Relaxed point defects in MgAl6O10 (Cm)

Each is one defect in a periodic cell, named by the atoms that it adds and removes. Nearby atoms may have rearranged, and its site needn't be the most stable one. Unless it was free, the lattice is the bulk crystal's, which may come from another functional.

O in place of one Al atom (Al71Mg12O121, charge -2, atomic moments summing to 0.9 μB), loosely relaxed in r2SCAN:
204
Lattice="9.7719 0 0.0044 4.886 8.5015 0.0022 -3.3995 0 22.871" pbc="T T T"
Mg 9.755 0 0.022
Mg 4.868 2.832 0.023
Mg 9.754 5.669 0.025
O 1.781 0 0.716
O 3.969 1.269 0.718
O 8.858 1.563 0.72
O 6.668 2.834 0.716
O 8.86 4.102 0.721
O 3.974 4.399 0.719
O 11.554 5.667 0.718
O 3.972 6.938 0.718
O 8.855 7.233 0.72
O 6.495 0 0.815
O 1.617 2.833 0.817
O 6.503 5.668 0.819
Al 4.86 0 1.8
Al 2.425 1.415 1.801
Al 7.306 1.416 1.799
Al 9.755 2.832 1.801
Al 7.313 4.249 1.8
Al 2.427 4.252 1.798
Al 4.869 5.669 1.799
Al 7.311 7.086 1.803
Al 12.192 7.085 1.801
O 3.229 0 2.811
O 8.122 2.83 2.802
O 3.236 5.671 2.8
O 7.933 0 2.917
O 5.754 1.264 2.911
O 0.881 1.57 2.914
O 3.064 2.834 2.921
O 10.659 4.096 2.916
O 5.772 4.405 2.914
O 7.95 5.667 2.923
O 5.767 6.931 2.916
O 10.64 7.237 2.912
Mg -0.031 0 3.541
Mg 4.871 2.84 3.557
Mg 9.757 5.661 3.559
Al 6.461 0 4.136
Al 1.608 2.832 4.135
Al 6.494 5.668 4.137
Mg 8.114 2.798 4.747
Mg 3.228 5.703 4.744
Mg 3.177 -0.001 4.775
O 4.993 0 5.391
O 7.142 1.251 5.37
O 2.306 1.596 5.394
O 9.94 2.849 5.361
O 2.338 4.105 5.388
O 7.224 4.396 5.39
O 5.054 5.652 5.358
O 7.192 6.905 5.396
O 12.028 7.25 5.371
O -0.085 0 5.464
O 4.883 2.873 5.498
O 9.768 5.628 5.5
Al 8.099 0 6.518
Al 0.719 1.395 6.492
Al 5.633 1.409 6.466
Al 3.226 2.838 6.47
Al 10.558 4.233 6.457
Al 5.672 4.268 6.456
Al 8.112 5.663 6.472
Al 5.604 7.106 6.494
Al 10.519 7.091 6.468
O 8.85 1.462 7.375
O 3.964 7.038 7.373
O 6.446 0 7.55
O 4.175 1.711 7.53
O 1.602 2.861 7.543
O 4.086 4.212 7.548
O 8.972 4.29 7.549
O 6.488 5.64 7.545
O 9.06 6.79 7.532
O 6.206 8.501 7.485
O 6.425 2.874 7.601
O 11.311 5.626 7.603
Al 8.147 2.815 8.209
Al 3.261 5.686 8.207
O 3.434 0.005 8.84
Al 4.921 2.805 8.824
Al 9.806 5.697 8.826
Al 1.505 0 9.222
Al 6.358 0 9.379
Al 1.578 2.934 9.356
Al 6.464 5.568 9.358
O 5.516 4.195 9.848
O 10.402 4.307 9.85
O 5.437 1.414 9.892
O 0.789 1.456 9.885
O 8.263 2.814 9.949
O 3.306 2.86 9.939
O 8.192 5.641 9.941
O 3.377 5.688 9.947
O 5.675 7.045 9.887
O 10.323 7.088 9.893
O 8.026 0 10.001
O 8.023 8.499 10.265
Al 8.88 1.362 10.942
Al 3.994 7.14 10.94
Al 8.922 4.214 11.032
Al 4.037 4.288 11.03
Al 4.105 1.516 11.158
Al 8.992 6.986 11.16
O -0.155 0 12.055
O -0.134 2.817 12.134
O 4.752 5.685 12.136
O 4.768 0.001 12.187
O 2.562 1.427 12.24
O 7.409 1.428 12.214
O 4.739 2.892 12.158
O 7.412 4.243 12.195
O 2.527 4.259 12.193
O 9.625 5.61 12.16
O 2.523 7.073 12.212
O 7.448 7.075 12.242
Al 6.528 0 12.694
Al 1.604 2.844 12.681
Al 6.491 5.659 12.683
Al 3.085 0 13.247
Al 7.965 2.826 13.2
Al 3.079 5.677 13.198
Al -0.141 0 13.81
Al 4.753 2.851 13.901
Al 9.639 5.652 13.903
O 1.62 0 14.426
O 6.518 2.834 14.445
O 1.632 5.668 14.442
O 6.415 0.001 14.529
O 3.909 1.294 14.48
O -0.975 1.535 14.455
O 1.525 2.838 14.516
O 8.787 4.114 14.47
O 3.901 4.388 14.468
O 6.41 5.664 14.518
O 3.911 6.968 14.457
O 8.795 7.208 14.482
Al 4.811 0.001 15.644
Al 2.319 1.45 15.641
Al 7.212 1.386 15.638
Al -0.08 2.828 15.626
Al 2.321 4.229 15.636
Al 7.207 4.273 15.638
Al 4.806 5.674 15.628
Al 2.326 7.116 15.636
Al 7.205 7.053 15.643
O -1.737 0 16.498
O 0.709 1.419 16.497
O 5.595 1.42 16.502
O 3.151 2.84 16.492
O 0.705 4.252 16.49
O 5.591 4.251 16.493
O 8.037 5.663 16.495
O 5.595 7.083 16.499
O 10.481 7.083 16.504
O 3.132 0 16.605
O 8.025 2.829 16.607
O 3.139 5.673 16.605
Al -0.106 0.001 17.158
Al 4.779 2.836 17.168
Al 9.665 5.666 17.17
Al 3.12 0 18.467
Al 8.007 2.833 18.467
Al 3.121 5.669 18.465
O -0.134 0 18.939
O 4.751 2.835 18.945
O 9.637 5.667 18.947
O 2.302 1.421 19.049
O 2.302 4.249 19.048
O 2.301 7.088 19.05
O 4.755 0 19.052
O 7.187 1.414 19.052
O -0.13 2.835 19.05
O 7.188 4.253 19.051
O 4.756 5.667 19.053
O 7.188 7.081 19.051
Al -1.798 0 19.972
Al 0.688 1.441 19.98
Al 5.574 1.393 19.984
Al 3.088 2.835 19.976
Al 0.689 4.227 19.982
Al 5.575 4.275 19.985
Al 7.974 5.667 19.979
Al 5.574 7.061 19.983
Al 10.46 7.109 19.986
O 6.373 0 20.976
O 1.487 2.834 20.975
O 6.373 5.668 20.977
O 1.285 0 21.129
O -0.859 1.242 21.124
O 4.027 1.591 21.127
O 6.172 2.834 21.132
O 4.027 4.077 21.128
O 8.913 4.425 21.13
O 1.286 5.668 21.13
O 8.913 6.911 21.129
O 4.027 7.259 21.126
Mg 3.114 0 21.712
Mg 8.002 2.833 21.716
Mg 3.116 5.668 21.714
Al -0.153 0 22.322
Al 4.735 2.833 22.324
Al 9.621 5.668 22.326

O in place of one Al atom (Al71Mg12O121, charge -4, atomic moments summing to 0.9 μB), loosely relaxed in r2SCAN:
204
Lattice="9.7719 0 0.0044 4.886 8.5015 0.0022 -3.3995 0 22.871" pbc="T T T"
Mg 4.89 2.825 0.03
Mg 9.773 5.665 0.03
Mg 4.89 8.495 0.031
O 3.992 1.26 0.714
O 8.879 1.562 0.708
O 6.692 2.829 0.709
O 8.882 4.097 0.716
O 3.993 4.393 0.707
O 11.575 5.658 0.71
O 3.994 6.928 0.71
O 8.876 7.231 0.712
O 6.691 8.495 0.714
O 1.639 2.819 0.805
O 6.525 5.666 0.807
O 11.408 8.494 0.804
Al 2.448 1.403 1.81
Al 7.334 1.408 1.8
Al 9.78 2.82 1.807
Al 2.45 4.238 1.799
Al 7.335 4.245 1.806
Al 4.894 5.661 1.805
Al 7.333 7.081 1.809
Al 12.218 7.077 1.803
Al 9.773 8.492 1.806
O 8.148 2.822 2.797
O 3.257 5.657 2.789
O 8.143 8.492 2.816
O 5.785 1.256 2.888
O 0.903 1.55 2.901
O 3.092 2.819 2.903
O 10.686 4.078 2.896
O 5.795 4.395 2.886
O 7.975 5.669 2.904
O 5.794 6.93 2.903
O 10.672 7.226 2.891
O 12.857 8.494 2.898
Mg 9.784 5.644 3.545
Mg 4.9 2.829 3.555
Mg 4.883 8.486 3.589
Al 11.387 8.497 4.142
Al 1.637 2.809 4.152
Al 6.522 5.667 4.157
Mg 8.143 2.79 4.769
Mg 3.249 5.661 4.753
Mg 8.112 8.485 4.814
O 7.174 1.236 5.345
O 9.969 2.822 5.344
O 7.254 4.392 5.332
O 5.068 5.638 5.295
O 12.097 7.237 5.333
O 2.323 1.563 5.39
O 2.372 4.057 5.364
O 9.836 5.576 5.44
O 7.218 6.911 5.422
O 9.938 8.47 5.355
O 4.9 2.833 5.468
O 4.838 8.496 5.496
Al 5.674 4.23 6.4
Al 10.618 7.036 6.423
Al 0.725 1.405 6.531
Al 5.649 1.377 6.488
Al 3.25 2.783 6.496
Al 10.584 4.219 6.458
Al 8.144 5.675 6.516
Al 13.028 8.497 6.545
Al 5.648 7.106 6.565
O 8.835 1.493 7.362
O 6.404 5.513 7.433
O 3.986 7.005 7.374
O 4.195 1.66 7.533
O 1.602 2.841 7.532
O 4.085 4.17 7.51
O 8.978 4.274 7.525
O 9.259 6.738 7.453
O 11.389 8.485 7.526
O 1.238 0.072 7.59
O 6.435 2.842 7.565
O 11.393 5.561 7.57
Al 8.133 2.834 8.222
Al 3.301 5.644 8.22
O 7.388 7.19 8.569
Al 4.934 2.83 8.802
Al 9.852 5.722 8.83
Al 6.477 5.759 9.285
Al 6.331 0.031 9.357
Al 1.571 2.912 9.356
Al 6.518 8.463 9.431
O 5.518 4.297 9.78
O 10.417 4.306 9.839
O 5.468 1.467 9.875
O 3.303 2.906 9.914
O 10.332 7.117 9.88
O 7.976 0.035 10.026
O 0.783 1.467 9.951
O 8.263 2.831 9.96
O 8.22 5.609 9.98
O 3.309 5.69 9.963
O 5.518 7.08 10.061
O 3.176 0.102 10.332
Al 8.878 1.381 10.932
Al 3.93 7.165 10.942
Al 4.044 4.307 10.996
Al 8.919 4.264 11.029
Al 4.025 1.484 11.074
Al 8.885 7.111 11.055
O -0.207 0.045 12.097
O 4.711 2.892 12.109
O 9.593 5.688 12.134
O 4.754 0.039 12.243
O 7.389 1.458 12.236
O 9.606 2.875 12.172
O 2.499 4.285 12.207
O 7.388 4.265 12.219
O 4.702 5.667 12.189
O 2.503 7.096 12.237
O 2.527 1.501 12.335
O 7.401 7.085 12.3
Al 6.497 0.03 12.677
Al 1.566 2.892 12.69
Al 6.449 5.675 12.659
Al 3.068 0.032 13.215
Al 7.945 2.856 13.19
Al 3.062 5.686 13.189
Al -0.157 0.03 13.822
Al 4.722 2.858 13.842
Al 9.61 5.7 13.857
O 1.603 0.028 14.461
O 6.407 0.024 14.543
O 3.902 1.326 14.516
O -0.992 1.566 14.483
O 1.496 2.874 14.545
O 6.49 2.858 14.455
O 8.771 4.156 14.489
O 3.88 4.391 14.486
O 1.608 5.691 14.457
O 6.385 5.683 14.531
O 3.895 6.99 14.483
O 8.781 7.234 14.51
Al 4.798 0.026 15.633
Al 7.194 1.409 15.629
Al 2.304 1.474 15.635
Al -0.096 2.861 15.625
Al 2.3 4.248 15.634
Al 7.186 4.303 15.627
Al 4.792 5.69 15.618
Al 2.309 7.14 15.628
Al 7.189 7.078 15.627
O -1.754 0.024 16.514
O 0.694 1.449 16.518
O 5.59 1.434 16.526
O 3.124 2.862 16.522
O 0.691 4.271 16.52
O 5.577 4.278 16.514
O 8.01 5.69 16.514
O 5.582 7.098 16.515
O 10.472 7.113 16.524
O 3.12 0.023 16.621
O 8.008 2.856 16.615
O 3.124 5.691 16.614
Al -0.117 0.021 17.15
Al 4.765 2.855 17.154
Al 9.646 5.693 17.158
Al 3.121 0.011 18.458
Al 8.007 2.843 18.457
Al 3.122 5.678 18.455
O -0.13 0.008 18.941
O 4.754 2.843 18.945
O 9.638 5.677 18.947
O 4.753 0.006 19.064
O 2.307 1.427 19.061
O 7.196 1.424 19.063
O -0.133 2.84 19.06
O 2.31 4.258 19.059
O 7.193 4.261 19.06
O 4.754 5.674 19.062
O 2.307 7.095 19.06
O 7.196 7.092 19.063
Al -1.79 0.007 19.976
Al 0.692 1.447 19.981
Al 5.58 1.4 19.981
Al 3.096 2.842 19.979
Al 0.693 4.234 19.978
Al 5.579 4.281 19.983
Al 7.981 5.674 19.981
Al 5.579 7.068 19.98
Al 10.465 7.114 19.987
O 6.379 0.006 20.982
O 1.492 2.84 20.978
O 6.378 5.674 20.98
O 1.294 0.005 21.128
O -0.849 1.243 21.129
O 4.036 1.598 21.127
O 6.181 2.84 21.13
O 4.037 4.08 21.131
O 8.921 4.429 21.129
O 1.294 5.672 21.127
O 8.923 6.911 21.134
O 4.036 7.265 21.127
Mg 3.127 0.003 21.706
Mg 8.012 2.835 21.713
Mg 3.125 5.672 21.711
Al -0.137 -0.001 22.327
Al 4.751 2.835 22.328
Al 9.636 5.665 22.33

Mg in place of one O atom (Al72Mg13O119, charge +2), loosely relaxed in r2SCAN:
204
Lattice="9.7719 0 0.0044 4.886 8.5015 0.0022 -3.3995 0 22.871" pbc="T T T"
O 1.802 0 0.723
O 4.004 1.275 0.721
O 8.89 1.559 0.724
O 6.689 2.835 0.723
O 8.891 4.109 0.723
O 4.005 4.393 0.721
O 11.575 5.668 0.725
O 4.005 6.944 0.722
O 8.89 7.227 0.723
O 6.529 0 0.834
O 1.644 2.835 0.832
O 6.53 5.668 0.835
Al 4.892 0.001 1.771
Al 2.457 1.414 1.772
Al 7.341 1.422 1.773
Al 9.779 2.834 1.774
Al 7.343 4.248 1.772
Al 2.457 4.255 1.77
Al 4.893 5.668 1.772
Al 7.343 7.089 1.775
Al 12.228 7.081 1.775
O 3.266 0.001 2.789
O 8.152 2.834 2.786
O 3.266 5.668 2.784
O 7.973 0.001 2.948
O 5.797 1.262 2.943
O 0.913 1.575 2.943
O 3.092 2.836 2.945
O 10.685 4.096 2.95
O 5.799 4.407 2.947
O 7.978 5.667 2.947
O 5.799 6.928 2.946
O 10.683 7.24 2.945
Mg 0.013 0.001 3.508
Mg 4.9 2.834 3.522
Mg 9.786 5.669 3.525
Al 6.514 0.001 4.089
Al 1.638 2.835 4.089
Al 6.525 5.668 4.091
Mg 3.256 0.001 4.681
Mg 8.139 2.837 4.672
Mg 3.253 5.665 4.67
O 5.059 -0.001 5.413
O 7.238 1.271 5.417
O 2.359 1.573 5.411
O 9.942 2.831 5.421
O 2.359 4.098 5.422
O 7.244 4.404 5.424
O 5.056 5.672 5.419
O 7.245 6.93 5.413
O 12.123 7.232 5.419
O 0.001 0 5.534
O 4.898 2.836 5.549
O 9.784 5.667 5.551
Al 8.123 0.001 6.426
Al 0.826 1.422 6.433
Al 5.692 1.402 6.449
Al 10.589 4.237 6.445
Al 5.702 4.266 6.443
Al 5.713 7.079 6.437
Al 3.251 2.826 6.456
Al 8.136 5.677 6.459
Al 10.578 7.099 6.452
O 1.515 0.002 7.586
O 6.516 0 7.561
O 8.986 1.329 7.576
O 4.118 1.516 7.585
O 1.625 2.829 7.563
O 6.433 2.836 7.61
O 4.109 4.161 7.574
O 8.995 4.341 7.576
O 6.512 5.672 7.566
O 11.321 5.665 7.614
O 9.005 6.985 7.588
O 4.099 7.174 7.573
Al 8.162 2.845 8.226
Al 3.279 5.658 8.225
Al 3.284 0.001 8.381
Al -0.011 0 8.755
Al 4.954 2.843 8.846
Al 9.84 5.66 8.849
Al 6.431 0 9.373
Al 1.572 2.851 9.38
Al 6.457 5.652 9.382
O 5.486 1.403 9.849
O 5.524 4.245 9.848
O 10.408 4.255 9.85
O 8.187 0.001 9.89
O 0.674 1.353 9.855
O 3.326 2.839 9.927
O 8.211 5.663 9.929
O 10.371 7.099 9.854
O 5.563 7.151 9.858
O 8.237 2.816 9.955
O 3.354 5.686 9.953
Mg 1.626 0.002 10.987
Al 8.823 1.44 11.046
Al 3.938 7.064 11.043
Al 4.164 1.518 11.133
Al 8.921 4.226 11.066
Al 4.037 4.278 11.063
Al 9.051 6.983 11.138
O -0.115 0.001 12.06
O 4.756 0 12.12
O 2.515 1.367 12.123
O -0.122 2.803 12.113
O 4.764 5.701 12.115
O 7.401 7.136 12.126
O 7.392 1.414 12.19
O 4.721 2.876 12.164
O 7.41 4.24 12.179
O 2.525 4.262 12.176
O 9.608 5.626 12.167
O 2.507 7.088 12.187
Al 1.613 2.862 12.717
Al 6.499 5.641 12.72
Al 6.513 0 12.751
Al 3.057 5.668 13.249
Al 3.152 0.001 13.313
Al 7.943 2.835 13.251
Al -0.142 0.001 13.898
Al 4.754 2.865 13.94
Al 9.64 5.638 13.944
O 1.632 0.001 14.381
O 3.906 1.297 14.43
O -0.991 1.536 14.424
O 6.509 2.835 14.43
O 8.784 4.101 14.448
O 3.898 4.401 14.446
O 1.624 5.668 14.428
O 3.894 6.967 14.426
O 8.791 7.206 14.432
O 6.398 0.001 14.532
O 1.534 2.828 14.502
O 6.421 5.675 14.505
Al -0.085 2.829 15.645
Al 4.8 5.675 15.647
Al 4.814 0.001 15.688
Al 7.207 1.392 15.676
Al 2.318 1.454 15.67
Al 2.323 4.229 15.669
Al 7.209 4.274 15.671
Al 7.204 7.05 15.672
Al 2.32 7.112 15.674
O -1.728 0.001 16.476
O 0.698 1.404 16.463
O 5.584 1.432 16.486
O 3.169 2.838 16.468
O 5.585 4.25 16.471
O 0.698 4.254 16.469
O 8.054 5.666 16.47
O 5.584 7.099 16.465
O 10.47 7.071 16.489
O 3.136 0.001 16.58
O 8.026 2.831 16.596
O 3.14 5.672 16.593
Al -0.109 0.001 17.181
Al 4.783 2.845 17.191
Al 9.668 5.659 17.193
Al 3.134 0.001 18.488
Al 8.022 2.833 18.49
Al 3.136 5.67 18.488
O -0.119 0.001 18.939
O 4.765 2.838 18.946
O 9.651 5.666 18.949
O 4.776 0.001 19.03
O 2.315 1.429 19.024
O 7.201 1.407 19.031
O -0.108 2.834 19.03
O 2.315 4.242 19.026
O 7.201 4.261 19.029
O 4.778 5.668 19.032
O 2.315 7.095 19.029
O 7.201 7.074 19.026
Al -1.783 0.001 19.969
Al 0.706 1.444 19.973
Al 5.593 1.391 19.977
Al 3.103 2.836 19.971
Al 0.707 4.223 19.976
Al 5.593 4.279 19.978
Al 7.989 5.667 19.974
Al 5.593 7.059 19.976
Al 10.479 7.112 19.979
O 6.388 0.001 20.963
O 1.505 2.833 20.96
O 6.391 5.67 20.962
O 1.31 0.001 21.121
O -0.841 1.245 21.122
O 4.044 1.59 21.122
O 6.195 2.835 21.126
O 4.044 4.08 21.125
O 8.93 4.423 21.127
O 1.309 5.668 21.123
O 8.931 6.913 21.125
O 4.045 7.258 21.123
Mg 3.136 0.001 21.708
Mg 8.021 2.833 21.711
Mg 3.135 5.67 21.708
Al -0.127 0.001 22.3
Al 4.759 2.835 22.302
Al 9.645 5.668 22.304
Mg -3.388 0.001 22.863
Mg 1.497 2.834 22.865
Mg 6.383 5.668 22.868

Mg in place of one O atom (Al72Mg13O119, charge +4), loosely relaxed in r2SCAN:
204
Lattice="9.7719 0 0.0044 4.886 8.5015 0.0022 -3.3995 0 22.871" pbc="T T T"
O 1.789 0.001 0.69
O 4.009 1.286 0.69
O 8.894 1.56 0.724
O 6.682 2.83 0.723
O 8.884 4.115 0.725
O 3.998 4.389 0.723
O 11.569 5.674 0.725
O 4.009 6.944 0.723
O 8.894 7.218 0.692
O 6.531 0.001 0.832
O 1.639 2.839 0.83
O 6.525 5.665 0.832
Al 4.892 0.001 1.716
Al 2.453 1.416 1.714
Al 7.346 1.427 1.746
Al 9.769 2.839 1.749
Al 7.339 4.24 1.748
Al 2.454 4.263 1.746
Al 4.884 5.665 1.747
Al 7.339 7.087 1.717
Al 12.232 7.076 1.748
O 3.264 0.001 2.677
O 8.148 2.833 2.789
O 3.262 5.67 2.787
O 7.993 0.001 2.921
O 10.67 4.113 2.922
O 5.784 4.391 2.92
O 5.781 1.246 2.967
O 0.93 1.571 2.964
O 3.079 2.817 2.967
O 7.966 5.687 2.969
O 5.817 6.933 2.967
O 10.667 7.257 2.968
Mg 0.015 0.001 3.497
Mg 4.892 2.831 3.506
Mg 9.779 5.672 3.509
Al 6.582 0.001 4.03
Al 1.6 2.889 4.035
Al 6.487 5.614 4.038
Mg 3.243 0 4.472
Mg 8.131 2.835 4.669
Mg 3.245 5.666 4.667
O 7.179 1.248 5.406
O 9.972 2.799 5.403
O 2.356 4.051 5.404
O 7.241 4.45 5.406
O 5.087 5.702 5.401
O 12.066 7.253 5.407
O -0.034 0 5.538
O 4.904 2.859 5.547
O 2.451 1.388 5.628
O 9.79 5.642 5.55
O 7.336 7.112 5.627
O 4.822 0 5.654
Al 8.098 0 6.45
Al 0.78 1.421 6.463
Al 5.699 1.442 6.484
Al 3.262 2.861 6.481
Al 10.586 4.22 6.463
Al 5.699 4.281 6.461
Al 8.147 5.641 6.483
Al 5.666 7.08 6.465
Al 10.586 7.06 6.486
Al 3.269 0 7.017
O 1.495 0 7.587
O 6.516 0 7.581
O 8.974 1.329 7.585
O 4.118 1.55 7.59
O 1.613 2.846 7.572
O 6.43 2.833 7.623
O 4.095 4.184 7.572
O 8.982 4.319 7.574
O 6.499 5.655 7.574
O 11.314 5.668 7.625
O 9.004 6.951 7.592
O 4.088 7.173 7.582
Al 8.155 2.838 8.25
Al 3.268 5.664 8.247
Al 0.011 0 8.787
Al 4.917 2.826 8.872
Al 9.802 5.675 8.876
Al 6.392 0 9.396
Al 1.582 2.849 9.4
Al 6.467 5.652 9.402
O 5.515 4.243 9.849
O 8.176 0 9.904
O 0.722 1.329 9.875
O 5.419 1.382 9.89
O 10.401 4.259 9.852
O 10.307 7.12 9.892
O 5.608 7.172 9.877
O 3.334 2.825 9.963
O 8.238 2.799 9.969
O 3.352 5.703 9.967
O 8.218 5.677 9.965
Mg 1.499 0 11.143
Al 8.791 1.435 11.077
Al 8.931 4.19 11.088
Al 4.045 4.313 11.086
Al 3.905 7.067 11.075
Al 4.277 1.621 11.279
Al 9.164 6.881 11.28
O -0.175 0 12.102
O 4.771 0 12.121
O 2.576 1.355 12.081
O -0.107 2.772 12.111
O 4.779 5.731 12.114
O 7.463 7.147 12.084
O 7.359 1.426 12.201
O 4.775 2.966 12.241
O 7.427 4.235 12.184
O 2.54 4.267 12.182
O 9.661 5.536 12.244
O 2.473 7.076 12.198
Al 1.627 2.87 12.724
Al 6.513 5.632 12.727
Al 6.534 0 12.8
Al 3.182 0.001 13.337
Al 7.938 2.833 13.284
Al 3.053 5.67 13.282
Al -0.147 0.001 13.96
Al 4.768 2.894 14.028
Al 9.654 5.608 14.032
O 1.641 0.001 14.348
O 3.919 1.305 14.425
O -0.998 1.534 14.434
O 3.888 6.969 14.436
O 8.804 7.198 14.427
O 1.547 2.825 14.499
O 6.521 2.836 14.462
O 8.783 4.081 14.467
O 3.897 4.422 14.465
O 1.636 5.667 14.459
O 6.433 5.678 14.502
O 6.399 0.001 14.561
Al 4.823 0.001 15.715
Al 7.212 1.394 15.708
Al 2.329 1.459 15.675
Al -0.084 2.823 15.661
Al 2.331 4.237 15.691
Al 7.218 4.266 15.693
Al 4.802 5.68 15.664
Al 7.215 7.045 15.677
Al 2.326 7.109 15.706
O 0.707 1.394 16.449
O -1.715 0.001 16.485
O 5.583 1.439 16.497
O 3.185 2.839 16.46
O 5.587 4.248 16.469
O 0.7 4.255 16.467
O 8.071 5.664 16.462
O 5.593 7.109 16.45
O 10.469 7.064 16.499
O 3.139 0.001 16.569
O 8.035 2.826 16.612
O 3.149 5.677 16.609
Al -0.097 0.001 17.189
Al 4.788 2.85 17.209
Al 9.674 5.654 17.212
Al 3.135 0.001 18.484
Al 8.026 2.832 18.497
Al 3.14 5.672 18.495
O -0.115 0.001 18.937
O 4.777 0.001 19.02
O 2.318 1.432 19.009
O 7.199 1.408 19.024
O -0.101 2.836 19.02
O 4.768 2.84 18.956
O 2.317 4.242 19.021
O 7.203 4.261 19.022
O 4.784 5.667 19.022
O 9.653 5.664 18.958
O 2.313 7.096 19.022
O 7.204 7.071 19.011
Al -1.785 0.001 19.956
Al 0.711 1.446 19.959
Al 5.594 1.389 19.969
Al 3.103 2.836 19.962
Al 0.71 4.222 19.97
Al 5.596 4.282 19.971
Al 7.989 5.667 19.964
Al 5.597 7.057 19.961
Al 10.48 7.115 19.97
O 6.388 0.001 20.95
O 1.508 2.833 20.946
O 6.394 5.67 20.948
O 1.314 0.001 21.106
O -0.839 1.247 21.106
O 4.045 1.589 21.121
O 6.196 2.836 21.126
O 4.044 4.082 21.125
O 8.93 4.421 21.127
O 1.311 5.667 21.125
O 8.931 6.915 21.124
O 4.047 7.256 21.108
Mg 3.134 0.002 21.685
Mg 8.024 2.83 21.687
Mg 3.138 5.674 21.685
Al -0.126 0.001 22.261
Al 4.758 2.835 22.28
Al 9.644 5.668 22.282
Mg 6.371 0.001 22.84
Mg 1.5 2.845 22.838
Mg 6.386 5.658 22.84
